Relaxed point defects in Mg2HgTe3 (Cc)

Each is one defect in a periodic cell, named by the atoms that it adds and removes. Nearby atoms may have rearranged, and its site needn't be the most stable one. Unless it was free, the lattice is the bulk crystal's, which may come from another functional.

One Te vacancy (Hg8Mg16Te23, charge +2), relaxed in r2SCAN+rVV10:
47
Lattice="6.6215 -6.8547 -7.4729 6.6215 6.8547 -7.4729 9.2111 -6.8547 7.4814" pbc="T T T"
Mg 15.987 -3.426 -11.169
Mg 11.883 -1.087 -11.245
Te 10.604 -3.398 -10.331
Te 14.495 -1.261 -10.262
Te 10.621 1.147 -10.221
Mg 10.943 -2.886 -7.701
Mg 14.619 -5.723 -7.542
Hg 14.524 -1.167 -7.37
Mg 10.535 1.119 -7.442
Te 17.207 -5.65 -6.56
Te 13.192 1.2 -6.603
Te 13.255 -3.55 -6.479
Te 9.246 -1.158 -6.514
Te 9.22 3.376 -6.476
Mg 17.188 -10.249 -3.755
Mg 5.294 -3.484 -3.755
Hg 13.223 1.146 -3.791
Mg 13.178 -8.005 -3.713
Hg 17.17 -5.688 -3.735
Mg 13.215 -3.405 -3.704
Mg 9.347 -1.125 -3.746
Hg 5.402 1.16 -3.742
Hg 9.167 -5.712 -3.005
Te 15.83 -8.015 -2.886
Te 3.981 -1.156 -2.929
Te 11.932 -5.7 -2.783
Te 15.832 -3.387 -2.803
Te 7.89 -3.286 -2.755
Te 11.929 -1.154 -2.795
Te 8.041 1.146 -2.82
Te 11.938 -10.255 -2.746
Mg 15.171 -12.606 -0.283
Hg 4.303 -1.72 -0.264
Hg 15.784 -7.96 -0.096
Mg 15.861 -3.427 -0.057
Mg 11.902 -10.229 0.031
Mg 11.935 -5.728 0.003
Mg 7.961 -3.388 0.044
Hg 11.806 -1.173 0.057
Te 10.599 -7.971 0.945
Te 14.545 -5.662 0.915
Te 10.56 -3.518 0.95
Te 14.536 -10.293 0.96
Te 14.545 -1.205 0.955
Te 6.684 -1.091 0.98
Mg 10.524 -8.026 3.709
Te 9.316 -5.703 4.612

One Te vacancy (Hg8Mg16Te23, charge -2), relaxed in r2SCAN+rVV10:
47
Lattice="6.6215 -6.8547 -7.4729 6.6215 6.8547 -7.4729 9.2111 -6.8547 7.4814" pbc="T T T"
Mg 15.841 -3.394 -11.196
Mg 12.029 -1.245 -11.097
Te 14.711 -0.951 -10.53
Te 10.693 1.081 -10.239
Te 10.601 -3.478 -10.1
Hg 14.631 -1.131 -7.752
Mg 6.816 -5.991 -7.458
Mg 14.505 -5.817 -7.411
Hg 6.605 -1.197 -7.399
Mg 10.646 1.186 -7.445
Mg 6.722 3.329 -7.394
Mg 10.679 -3.344 -7.295
Te 13.303 1.153 -6.573
Te 17.192 -5.681 -6.524
Te 13.347 -3.412 -6.528
Te 9.324 -1.062 -6.462
Te 9.312 3.383 -6.493
Hg 9.708 -4.811 -5.202
Mg 13.204 -7.93 -3.823
Mg 13.277 -3.512 -3.711
Mg 5.41 -3.446 -3.67
Mg 9.197 -1.194 -3.653
Hg 13.172 1.139 -3.728
Hg 17.19 -5.737 -3.637
Hg 5.262 0.949 -3.607
Te 11.847 -5.71 -2.867
Te 11.903 -10.224 -2.772
Te 15.833 -8.089 -2.799
Te 8.01 -3.516 -2.766
Te 11.896 -1.228 -2.812
Te 15.885 -3.373 -2.725
Te 3.959 -1.31 -2.661
Te 7.994 1.147 -2.731
Mg 11.868 -5.735 -0.109
Mg 12.045 -10.345 0.008
Mg 7.828 -3.273 0.005
Hg 11.835 -1.199 0.051
Hg 2.588 -0.453 0.256
Te 10.681 -8.065 0.905
Te 6.366 -1.088 0.903
Te 14.698 -10.532 0.984
Te 14.466 -5.724 0.976
Te 10.5 -3.523 0.988
Te 14.524 -1.275 1.037
Mg 10.662 -8.024 3.689
Mg 10.603 -3.481 3.782
Te 9.298 -5.779 4.702

One Te vacancy (Hg8Mg16Te23, charge -1, atomic moments summing to 0.6 μB), relaxed in r2SCAN+rVV10:
47
Lattice="6.6215 -6.8547 -7.4729 6.6215 6.8547 -7.4729 9.2111 -6.8547 7.4814" pbc="T T T"
Mg 15.853 -3.357 -11.189
Mg 12.014 -1.207 -11.066
Te 14.712 -0.915 -10.515
Te 10.676 1.115 -10.216
Te 10.588 -3.447 -10.051
Hg 14.584 -1.122 -7.714
Mg 6.877 -5.976 -7.402
Mg 14.508 -5.821 -7.448
Hg 6.589 -1.213 -7.409
Mg 10.624 1.194 -7.426
Mg 6.676 3.341 -7.402
Mg 10.599 -3.471 -7.214
Te 13.291 1.169 -6.558
Te 17.179 -5.676 -6.53
Te 13.286 -3.455 -6.545
Te 9.314 -1.116 -6.481
Te 9.277 3.445 -6.498
Hg 9.573 -5.245 -4.981
Mg 13.229 -7.966 -3.878
Mg 13.291 -3.482 -3.737
Mg 5.381 -3.424 -3.65
Mg 9.218 -1.14 -3.685
Hg 13.193 1.149 -3.698
Hg 17.18 -5.733 -3.646
Hg 5.245 1.055 -3.647
Te 11.866 -5.717 -2.929
Te 8.031 -3.497 -2.855
Te 11.909 -10.211 -2.779
Te 15.832 -8.083 -2.81
Te 11.906 -1.217 -2.82
Te 7.982 1.18 -2.768
Te 15.878 -3.371 -2.727
Te 3.934 -1.217 -2.665
Mg 11.822 -5.752 -0.129
Mg 12.036 -10.343 0.004
Mg 7.883 -3.324 -0.036
Hg 11.866 -1.158 0.035
Hg 2.976 -0.462 0.234
Te 6.372 -1.125 0.836
Te 10.645 -8.072 0.903
Te 14.436 -5.733 0.942
Te 14.684 -10.527 1.005
Te 10.534 -3.502 0.97
Te 14.565 -1.239 1.062
Mg 10.615 -8.009 3.691
Mg 10.613 -3.474 3.776
Te 9.323 -5.761 4.76

One Mg vacancy (Hg8Mg15Te24, charge -2), relaxed in r2SCAN+rVV10:
47
Lattice="6.6215 -6.8547 -7.4729 6.6215 6.8547 -7.4729 9.2111 -6.8547 7.4814" pbc="T T T"
Mg 11.893 -1.003 -11.175
Te 10.608 -3.335 -10.277
Te 14.572 -1.169 -10.329
Te 10.787 1.373 -10.316
Mg 10.57 1.117 -7.585
Mg 14.564 -5.756 -7.507
Mg 10.58 -3.407 -7.481
Hg 14.54 -1.139 -7.477
Mg 6.652 3.433 -7.465
Te 13.221 1.211 -6.596
Te 9.256 -5.669 -6.548
Te 17.168 -5.637 -6.515
Te 13.219 -3.493 -6.531
Te 9.29 -1.13 -6.537
Te 9.276 3.376 -6.528
Mg 13.232 -7.984 -3.801
Mg 13.259 -3.438 -3.735
Mg 9.216 -1.193 -3.731
Hg 13.215 1.137 -3.749
Mg 9.262 3.391 -3.745
Hg 17.356 -5.749 -3.575
Hg 9.179 -5.529 -3.624
Hg 5.092 1.016 -3.639
Te 4.112 -1.464 -2.94
Te 11.897 -10.225 -2.788
Te 15.843 -8.035 -2.822
Te 11.943 -5.718 -2.803
Te 15.865 -3.379 -2.778
Te 7.732 -3.331 -2.849
Te 11.878 -1.19 -2.819
Te 7.936 1.134 -2.812
Hg 3.85 -1.098 -0.209
Mg 7.968 -3.385 -0.117
Mg 15.811 -12.486 0.01
Mg 12.009 -10.289 0.014
Mg 11.935 -5.739 -0.012
Hg 15.708 -8.178 0.063
Hg 11.87 -1.108 0.064
Te 14.54 -5.685 0.933
Te 10.56 -3.497 0.943
Te 6.604 -1.156 0.904
Te 10.623 -8.014 0.953
Te 14.581 -1.125 0.97
Te 14.489 -10.384 1.17
Mg 10.573 -3.434 3.741
Mg 10.684 -8.012 3.768
Te 9.308 -5.739 4.684

One Mg vacancy (Hg8Mg15Te24, charge -1, atomic moments summing to 0.6 μB), relaxed in r2SCAN+rVV10:
47
Lattice="6.6215 -6.8547 -7.4729 6.6215 6.8547 -7.4729 9.2111 -6.8547 7.4814" pbc="T T T"
Mg 11.89 -1.01 -11.178
Te 10.798 1.391 -10.354
Te 10.599 -3.339 -10.291
Te 14.575 -1.166 -10.326
Mg 10.566 1.133 -7.608
Mg 6.616 -5.664 -7.451
Mg 14.559 -5.747 -7.504
Mg 10.587 -3.407 -7.497
Hg 14.543 -1.148 -7.475
Mg 6.658 3.431 -7.461
Te 9.274 -5.676 -6.56
Te 9.301 -1.121 -6.564
Te 13.21 1.193 -6.598
Te 17.17 -5.659 -6.496
Te 13.219 -3.489 -6.534
Te 9.287 3.381 -6.529
Mg 13.202 -7.989 -3.787
Mg 9.207 -1.164 -3.759
Mg 13.263 -3.433 -3.741
Hg 13.21 1.12 -3.746
Mg 9.278 3.4 -3.736
Hg 17.348 -5.754 -3.559
Hg 9.19 -5.555 -3.64
Hg 5.099 1.021 -3.629
Te 4.148 -1.473 -2.952
Te 7.737 -3.339 -2.889
Te 11.913 -10.243 -2.754
Te 15.831 -8.034 -2.816
Te 11.936 -5.708 -2.801
Te 15.871 -3.386 -2.772
Te 11.866 -1.198 -2.822
Te 7.94 1.146 -2.814
Hg 3.861 -1.111 -0.201
Mg 7.926 -3.403 -0.116
Mg 11.916 -5.732 -0.004
Mg 11.971 -10.284 0.061
Hg 15.735 -8.131 0.069
Hg 11.874 -1.113 0.057
Te 14.532 -5.681 0.937
Te 10.53 -3.486 0.924
Te 6.607 -1.156 0.903
Te 10.619 -8.003 0.979
Te 14.576 -1.137 0.97
Te 14.52 -10.359 1.161
Mg 10.563 -3.436 3.73
Mg 10.687 -8.011 3.797
Te 9.297 -5.733 4.698

One Hg vacancy (Hg7Mg16Te24, charge -2), relaxed in r2SCAN+rVV10:
47
Lattice="6.6215 -6.8547 -7.4729 6.6215 6.8547 -7.4729 9.2111 -6.8547 7.4814" pbc="T T T"
Mg 11.943 -1.138 -11.204
Te 14.581 -1.168 -10.314
Te 10.617 -3.391 -10.249
Te 10.668 1.154 -10.244
Mg 14.525 -5.831 -7.467
Hg 14.463 -1.162 -7.471
Mg 6.768 -5.72 -7.443
Mg 10.524 -3.532 -7.437
Hg 6.626 -1.137 -7.418
Mg 10.509 1.243 -7.43
Mg 6.781 3.437 -7.422
Te 9.396 -5.924 -6.696
Te 17.178 -5.643 -6.553
Te 13.206 1.212 -6.58
Te 9.371 3.583 -6.601
Te 13.201 -3.52 -6.527
Te 9.345 -1.151 -6.529
Hg 9.168 -5.639 -3.965
Mg 13.24 -7.962 -3.879
Mg 9.257 3.408 -3.877
Hg 17.172 -5.689 -3.671
Mg 13.235 -3.464 -3.738
Mg 5.263 -3.332 -3.711
Mg 9.236 -1.118 -3.741
Hg 5.193 0.962 -3.674
Hg 13.194 1.176 -3.724
Te 11.877 -10.191 -2.805
Te 15.844 -8.052 -2.817
Te 11.901 -5.724 -2.82
Te 7.917 -3.373 -2.778
Te 15.844 -3.343 -2.763
Te 11.885 -1.19 -2.82
Te 7.972 1.169 -2.798
Te 3.948 -1.223 -2.559
Mg 11.911 -5.743 -0.052
Mg 11.918 -10.252 -0.025
Mg 7.918 -3.311 0.04
Hg 11.876 -1.145 0.057
Te 10.592 -7.995 0.948
Te 14.524 -5.641 0.931
Te 6.491 -1.144 0.871
Te 14.527 -10.358 0.967
Te 10.561 -3.509 0.956
Te 14.582 -1.138 0.957
Mg 10.682 -7.989 3.745
Mg 10.601 -3.454 3.754
Te 9.278 -5.73 4.695

One Hg vacancy (Hg7Mg16Te24, charge -1, atomic moments summing to 0.6 μB), relaxed in r2SCAN+rVV10:
47
Lattice="6.6215 -6.8547 -7.4729 6.6215 6.8547 -7.4729 9.2111 -6.8547 7.4814" pbc="T T T"
Mg 11.943 -1.141 -11.199
Te 14.592 -1.165 -10.312
Te 10.609 -3.391 -10.249
Te 10.663 1.144 -10.241
Mg 14.522 -5.791 -7.492
Hg 14.483 -1.155 -7.456
Mg 6.774 -5.719 -7.414
Mg 10.527 -3.531 -7.437
Hg 6.619 -1.141 -7.434
Mg 10.502 1.24 -7.427
Mg 6.782 3.431 -7.398
Te 9.433 -5.95 -6.715
Te 17.171 -5.66 -6.55
Te 13.206 1.2 -6.575
Te 9.394 3.607 -6.631
Te 13.205 -3.503 -6.53
Te 9.332 -1.154 -6.545
Hg 9.175 -5.657 -3.965
Mg 13.182 -7.968 -3.867
Mg 9.261 3.423 -3.897
Mg 9.239 -1.116 -3.755
Hg 17.175 -5.691 -3.674
Mg 13.241 -3.452 -3.739
Mg 5.288 -3.373 -3.701
Hg 5.216 1.005 -3.668
Hg 13.196 1.167 -3.716
Te 11.867 -10.207 -2.804
Te 15.811 -8.038 -2.843
Te 11.899 -5.712 -2.819
Te 7.935 -3.381 -2.798
Te 11.887 -1.186 -2.821
Te 7.98 1.18 -2.821
Te 15.842 -3.364 -2.74
Te 3.973 -1.209 -2.577
Mg 11.912 -10.267 -0.02
Mg 11.88 -5.738 -0.037
Mg 7.922 -3.35 0.013
Hg 11.887 -1.144 0.054
Te 6.507 -1.143 0.838
Te 14.51 -5.659 0.933
Te 14.524 -10.35 0.974
Te 10.606 -8.005 0.983
Te 10.555 -3.492 0.959
Te 14.589 -1.14 0.963
Mg 10.624 -7.984 3.794
Mg 10.589 -3.443 3.755
Te 9.275 -5.71 4.72

One interstitial Te atom (Hg8Mg16Te25, charge -2), loosely relaxed in r2SCAN+rVV10:
49
Lattice="6.6215 -6.8547 -7.4729 6.6215 6.8547 -7.4729 9.2111 -6.8547 7.4814" pbc="T T T"
Mg 11.951 -1.077 -11.443
Mg 15.477 -3.008 -11.22
Te 10.399 -3.314 -10.661
Te 10.613 1.137 -10.367
Te 13.671 -1.926 -9.28
Mg 11.408 -3.044 -7.999
Mg 14.513 -5.594 -7.56
Mg 10.684 1.077 -7.581
Hg 6.699 -1.25 -7.514
Mg 6.969 -5.955 -7.297
Mg 6.759 3.507 -7.331
Te 9.773 -5.159 -7.104
Hg 14.679 -1.255 -6.771
Te 9.45 -1.248 -6.726
Te 17.128 -5.635 -6.601
Te 9.45 3.331 -6.557
Te 13.232 1.178 -6.415
Te 13.34 -3.643 -5.964
Te 7.845 -7.358 -4.956
Hg 9.533 -5.283 -4.208
Mg 9.158 -1.075 -3.953
Mg 5.302 -3.465 -3.865
Mg 13.167 -7.939 -3.818
Hg 17.106 -5.672 -3.747
Hg 5.221 1.184 -3.738
Hg 12.986 1.327 -3.566
Mg 13.232 -3.443 -3.273
Te 15.779 -8.046 -2.895
Te 7.904 -3.321 -2.89
Te 11.72 -1.138 -2.9
Te 7.966 1.205 -2.914
Te 11.621 -10.027 -2.773
Te 4.022 -1.215 -2.849
Te 11.858 -5.763 -2.654
Te 15.919 -3.361 -2.631
Mg 7.825 -3.466 -0.108
Hg 11.545 -1.241 -0.068
Mg 11.983 -10.319 -0.024
Mg 11.944 -5.752 0.102
Hg 3.935 -1 0.068
Te 14.227 -1.216 0.651
Te 14.624 -10.491 0.851
Te 14.626 -5.715 0.851
Te 10.382 -3.616 0.896
Te 6.721 -1.116 0.886
Te 10.81 -8.054 1.129
Mg 10.349 -3.54 3.672
Mg 10.57 -7.944 3.875
Te 9.134 -5.749 4.809

One interstitial Te atom (Hg8Mg16Te25, charge -1, atomic moments summing to 0.6 μB), relaxed in r2SCAN+rVV10:
49
Lattice="6.6215 -6.8547 -7.4729 6.6215 6.8547 -7.4729 9.2111 -6.8547 7.4814" pbc="T T T"
Mg 11.837 -1.124 -11.451
Mg 15.584 -3.125 -11.217
Te 10.392 -3.389 -10.632
Te 10.615 1.13 -10.362
Te 13.711 -1.922 -9.337
Mg 11.226 -3.057 -7.985
Mg 14.547 -5.676 -7.578
Mg 10.666 1.098 -7.583
Hg 6.679 -1.26 -7.531
Mg 6.738 3.43 -7.425
Mg 6.888 -5.922 -7.243
Te 9.643 -5.239 -6.988
Hg 14.678 -1.112 -6.829
Te 9.424 -1.221 -6.72
Te 17.147 -5.652 -6.602
Te 9.39 3.335 -6.571
Te 13.204 1.237 -6.405
Te 13.325 -3.599 -6.174
Te 7.93 -7.393 -4.616
Hg 9.564 -5.18 -4.091
Mg 9.192 -1.082 -3.947
Mg 13.174 -7.948 -3.826
Mg 5.284 -3.453 -3.835
Hg 5.26 1.134 -3.763
Hg 17.111 -5.698 -3.745
Mg 13.261 -3.411 -3.451
Hg 13.031 1.308 -3.533
Te 15.783 -8.054 -2.898
Te 7.884 -3.273 -2.858
Te 11.759 -1.151 -2.913
Te 7.983 1.176 -2.914
Te 11.665 -10.044 -2.769
Te 4.001 -1.206 -2.827
Te 11.939 -5.715 -2.701
Te 15.914 -3.357 -2.718
Mg 7.867 -3.442 -0.082
Hg 11.638 -1.206 -0.086
Mg 11.958 -10.307 -0.015
Mg 11.941 -5.721 0.061
Hg 3.905 -1.036 0.072
Te 14.329 -1.239 0.694
Te 14.609 -5.74 0.843
Te 14.591 -10.462 0.886
Te 10.432 -3.565 0.894
Te 6.679 -1.125 0.885
Te 10.789 -8.017 1.098
Mg 10.335 -3.549 3.672
Mg 10.569 -7.919 3.851
Te 9.14 -5.746 4.837

One interstitial Mg atom (Hg8Mg17Te24, charge +2), relaxed in r2SCAN+rVV10:
49
Lattice="6.6215 -6.8547 -7.4729 6.6215 6.8547 -7.4729 9.2111 -6.8547 7.4814" pbc="T T T"
Mg 14.649 -1.09 -13.082
Mg 11.855 -1.13 -11.217
Te 10.595 -3.397 -10.291
Te 14.546 -1.232 -10.295
Te 10.633 1.162 -10.29
Mg 14.611 -5.734 -7.523
Mg 10.632 -3.326 -7.54
Mg 10.603 1.081 -7.541
Hg 14.52 -1.145 -7.083
Te 9.268 -5.649 -6.575
Te 13.207 -3.539 -6.56
Te 9.282 -1.13 -6.571
Te 13.198 1.236 -6.591
Te 17.204 -5.634 -6.534
Te 9.274 3.423 -6.539
Mg 13.219 -7.998 -3.776
Mg 13.256 -3.48 -3.775
Mg 5.32 -3.448 -3.776
Mg 9.316 -1.137 -3.81
Hg 5.283 1.138 -3.76
Hg 17.14 -5.754 -3.67
Hg 13.222 1.212 -3.729
Mg 9.297 3.289 -3.688
Hg 9.257 -5.633 -3.558
Te 3.955 -1.193 -2.909
Te 11.951 -1.181 -2.923
Te 11.888 -10.217 -2.807
Te 15.829 -8.07 -2.847
Te 11.953 -5.73 -2.825
Te 15.857 -3.379 -2.846
Te 7.918 -3.322 -2.81
Te 7.961 1.067 -2.812
Hg 11.489 -1.135 -0.185
Mg 15.818 -12.488 -0.142
Mg 11.917 -5.734 -0.06
Mg 15.831 -3.482 -0.099
Hg 4.138 -1.069 -0.141
Mg 11.935 -10.284 -0.045
Hg 15.793 -8.007 -0.02
Mg 7.989 -3.421 -0.041
Te 14.517 -10.327 0.94
Te 10.638 -8.006 0.897
Te 14.518 -5.68 0.894
Te 10.585 -3.517 0.928
Te 6.708 -1.147 0.933
Te 14.617 -1.125 0.906
Mg 10.541 -7.991 3.671
Mg 10.59 -3.42 3.706
Te 9.291 -5.703 4.594

One interstitial Hg atom (Hg9Mg16Te24, charge +2), relaxed in r2SCAN+rVV10:
49
Lattice="6.6215 -6.8547 -7.4729 6.6215 6.8547 -7.4729 9.2111 -6.8547 7.4814" pbc="T T T"
Hg 14.527 -1.138 -13.04
Mg 11.888 -1.123 -11.245
Te 10.629 -3.395 -10.33
Te 10.659 1.163 -10.32
Te 14.571 -1.197 -10.207
Mg 10.649 -3.323 -7.587
Mg 10.639 0.997 -7.58
Mg 14.605 -5.735 -7.539
Hg 14.519 -1.141 -6.964
Te 9.291 -5.608 -6.554
Te 13.205 -3.545 -6.556
Te 9.267 -1.164 -6.587
Te 13.198 1.242 -6.562
Te 9.291 3.326 -6.587
Te 17.193 -5.634 -6.539
Mg 13.253 -8.001 -3.8
Mg 13.259 -3.492 -3.77
Mg 5.318 -3.423 -3.791
Mg 9.32 -1.125 -3.827
Hg 17.156 -5.74 -3.667
Hg 5.327 1.117 -3.743
Hg 13.222 1.22 -3.685
Mg 9.303 3.347 -3.735
Hg 9.29 -5.575 -3.522
Te 15.855 -8.068 -2.86
Te 15.864 -3.369 -2.855
Te 3.958 -1.182 -2.886
Te 11.949 -1.189 -2.928
Te 11.889 -10.195 -2.818
Te 11.981 -5.745 -2.815
Te 7.909 -3.29 -2.801
Te 8.003 1.101 -2.827
Hg 11.406 -1.145 -0.207
Mg 15.852 -12.51 -0.112
Mg 11.931 -10.289 -0.057
Mg 11.929 -5.731 -0.054
Mg 15.831 -3.473 -0.105
Hg 4.063 -1.107 -0.094
Hg 15.762 -8.008 -0.037
Mg 7.964 -3.407 -0.033
Te 14.488 -1.129 0.837
Te 14.514 -10.339 0.926
Te 10.65 -8.007 0.903
Te 14.525 -5.676 0.901
Te 10.563 -3.531 0.928
Te 6.681 -1.135 0.915
Mg 10.557 -7.977 3.679
Mg 10.611 -3.428 3.708
Te 9.299 -5.699 4.615

Te in place of one Mg atom (Hg8Mg15Te25, charge +2), loosely relaxed in r2SCAN+rVV10:
48
Lattice="6.6215 -6.8547 -7.4729 6.6215 6.8547 -7.4729 9.2111 -6.8547 7.4814" pbc="T T T"
Mg 11.949 -1.094 -11.151
Te 10.626 -3.375 -10.294
Te 14.558 -1.218 -10.275
Te 10.61 1.141 -10.261
Te 6.691 -5.712 -7.489
Mg 14.54 -5.718 -7.504
Mg 10.626 -3.361 -7.536
Mg 18.453 -3.441 -7.514
Hg 6.724 -0.99 -7.534
Mg 10.619 1.125 -7.494
Mg 6.698 3.377 -7.51
Hg 14.518 -1.193 -7.421
Te 13.249 1.184 -6.593
Te 17.142 -5.643 -6.517
Te 13.192 -3.508 -6.523
Te 9.334 -1.143 -6.527
Te 9.264 3.346 -6.511
Te 9.448 -5.716 -6.446
Mg 13.208 -7.966 -3.77
Mg 13.247 -3.456 -3.76
Mg 9.266 -1.117 -3.76
Hg 12.964 1.153 -3.799
Mg 17.253 -10.228 -3.745
Hg 17.129 -5.699 -3.671
Hg 5.346 1.145 -3.698
Mg 9.291 3.411 -3.74
Mg 5.332 -3.467 -3.63
Hg 9.225 -5.703 -3.474
Te 3.988 -1.173 -2.851
Te 11.89 -10.191 -2.79
Te 15.828 -8.048 -2.846
Te 11.954 -5.704 -2.787
Te 15.832 -3.363 -2.778
Te 7.941 -3.334 -2.761
Te 11.885 -1.225 -2.836
Te 8.01 1.146 -2.791
Mg 11.892 -5.762 -0.024
Mg 7.969 -3.403 0.018
Hg 4.029 -1.3 -0.044
Hg 11.622 -1.124 -0.048
Te 10.607 -8.022 0.95
Te 14.498 -5.658 0.937
Te 6.664 -1.137 0.942
Te 14.458 -10.163 1.019
Te 10.579 -3.521 0.967
Te 14.437 -1.238 0.965
Mg 10.595 -8.053 3.708
Te 9.207 -5.707 4.461

Mg in place of one Te atom (Hg8Mg17Te23, charge +2), relaxed in r2SCAN+rVV10:
48
Lattice="6.6215 -6.8547 -7.4729 6.6215 6.8547 -7.4729 9.2111 -6.8547 7.4814" pbc="T T T"
Mg 11.963 -1.068 -11.255
Mg 15.958 -3.456 -11.17
Te 10.674 -3.491 -10.283
Te 14.537 -1.242 -10.236
Te 10.632 1.113 -10.221
Mg 10.987 -2.619 -7.675
Mg 6.802 -6.02 -7.49
Mg 14.49 -5.877 -7.41
Mg 10.611 1.347 -7.44
Mg 6.723 3.328 -7.403
Hg 14.584 -1.276 -7.336
Hg 9.498 -7.266 -7.02
Te 13.295 1.176 -6.628
Te 17.143 -5.642 -6.529
Te 13.203 -3.57 -6.452
Te 9.244 -0.93 -6.516
Te 9.285 3.558 -6.442
Mg 13.198 -7.978 -3.896
Hg 5.582 0.73 -3.892
Hg 12.831 1.171 -3.896
Mg 17.197 -10.216 -3.782
Mg 5.395 -3.578 -3.79
Hg 17.141 -5.696 -3.69
Mg 13.272 -3.431 -3.675
Mg 9.395 -1.122 -3.747
Hg 9.231 -5.682 -3.007
Te 15.805 -8.035 -2.872
Te 3.999 -1.345 -2.777
Te 11.953 -10.187 -2.732
Te 11.984 -5.722 -2.743
Te 15.868 -3.389 -2.709
Te 7.939 -3.273 -2.727
Te 11.971 -1.192 -2.734
Te 8.073 1.114 -2.715
Mg 2.887 1.021 -1.881
Hg 15.74 -8.107 -0.055
Mg 12.075 -10.387 0.029
Mg 11.819 -5.709 0.038
Mg 7.771 -3.19 0.1
Hg 11.805 -1.115 0.135
Te 14.738 -10.558 0.93
Te 10.683 -8.098 0.87
Te 14.478 -5.752 0.863
Te 10.452 -3.453 0.934
Te 6.196 -1.043 0.866
Te 14.541 -1.272 0.968
Mg 10.62 -8.144 3.608
Te 9.447 -5.77 4.669

Mg in place of one Te atom (Hg8Mg17Te23, charge +4), relaxed in r2SCAN+rVV10:
48
Lattice="6.6215 -6.8547 -7.4729 6.6215 6.8547 -7.4729 9.2111 -6.8547 7.4814" pbc="T T T"
Mg 11.914 -1.064 -11.307
Te 10.614 -3.338 -10.375
Te 14.587 -1.398 -10.336
Te 10.72 1.222 -10.272
Mg 10.862 -2.751 -7.748
Mg 14.528 -5.686 -7.472
Mg 10.524 1.308 -7.503
Hg 14.578 -1.157 -7.318
Te 17.165 -5.591 -6.655
Te 13.191 1.24 -6.738
Te 9.233 -0.955 -6.558
Te 13.178 -3.471 -6.542
Te 9.251 3.611 -6.396
Te 13.148 -7.875 -6.321
Mg 10.565 -8.096 -4.456
Hg 13.279 1.096 -3.957
Hg 17.323 -5.535 -3.853
Mg 5.264 -3.392 -3.884
Hg 5.245 1.231 -3.915
Mg 13.18 -3.443 -3.768
Mg 9.462 -1.128 -3.836
Mg 9.264 2.957 -3.614
Mg 13.479 -7.89 -3.457
Te 3.859 -1.116 -3.068
Te 11.675 -5.763 -3.005
Te 11.913 -10.193 -2.903
Te 16.09 -7.93 -2.909
Hg 8.619 -5.607 -2.899
Te 15.784 -3.426 -2.813
Te 11.989 -1.128 -2.825
Te 7.804 -3.076 -2.715
Te 7.817 0.868 -2.747
Hg 4.329 -1.52 -0.475
Mg 15.194 -12.524 -0.345
Mg 11.836 -5.674 -0.156
Mg 11.856 -10.179 -0.064
Hg 15.784 -7.879 -0.126
Mg 15.849 -3.333 -0.059
Hg 11.818 -1.098 0.034
Mg 7.9 -3.271 0.111
Te 14.499 -10.2 0.844
Te 14.467 -5.586 0.776
Te 10.537 -3.443 0.837
Te 10.622 -7.92 0.914
Te 14.545 -1.106 0.909
Mg 10.616 -3.389 3.597
Mg 10.356 -8.019 3.676
Te 9.294 -5.626 4.539

Mg in place of one Te atom (Hg8Mg17Te23, charge -2), relaxed in r2SCAN+rVV10:
48
Lattice="6.6215 -6.8547 -7.4729 6.6215 6.8547 -7.4729 9.2111 -6.8547 7.4814" pbc="T T T"
Mg 12.118 -1.135 -11.283
Mg 15.892 -3.433 -11.138
Te 14.72 -1.029 -10.389
Te 10.691 1.09 -10.266
Te 10.667 -3.307 -10.243
Hg 14.385 -1.401 -7.65
Mg 10.698 1.022 -7.464
Mg 6.747 3.474 -7.437
Mg 14.393 -5.826 -7.337
Hg 6.575 -1.138 -7.334
Mg 7.503 -5.557 -7.083
Mg 10.126 -3.722 -7.102
Te 13.343 1.135 -6.601
Te 17.134 -5.685 -6.537
Te 12.978 -3.561 -6.475
Te 9.285 -1.144 -6.436
Te 9.266 3.093 -6.416
Hg 9.296 -5.363 -4.761
Hg 5.378 1.176 -3.856
Hg 13.206 1.112 -3.789
Mg 17.238 -10.256 -3.734
Mg 13.184 -7.918 -3.743
Hg 17.169 -5.731 -3.664
Mg 5.444 -3.468 -3.689
Mg 13.246 -3.498 -3.686
Mg 9.212 -1.139 -3.634
Te 3.98 -1.2 -2.962
Te 15.825 -8.05 -2.76
Te 11.822 -5.687 -2.82
Te 15.888 -3.342 -2.771
Te 11.915 -1.198 -2.779
Te 11.955 -10.259 -2.74
Te 7.964 1.162 -2.658
Te 7.962 -3.375 -2.639
Mg 2.974 1.009 -1.61
Mg 11.738 -5.718 -0.072
Mg 12.008 -10.343 0.045
Mg 7.83 -3.235 0.104
Hg 12.049 -1.092 0.095
Hg 2.847 -0.779 0.63
Te 10.55 -8.089 0.836
Te 14.424 -5.595 0.813
Te 14.798 -0.963 0.897
Te 14.669 -10.462 0.989
Te 10.548 -3.389 0.966
Te 6.273 -1.121 0.985
Mg 10.56 -7.985 3.582
Te 9.401 -5.714 4.794
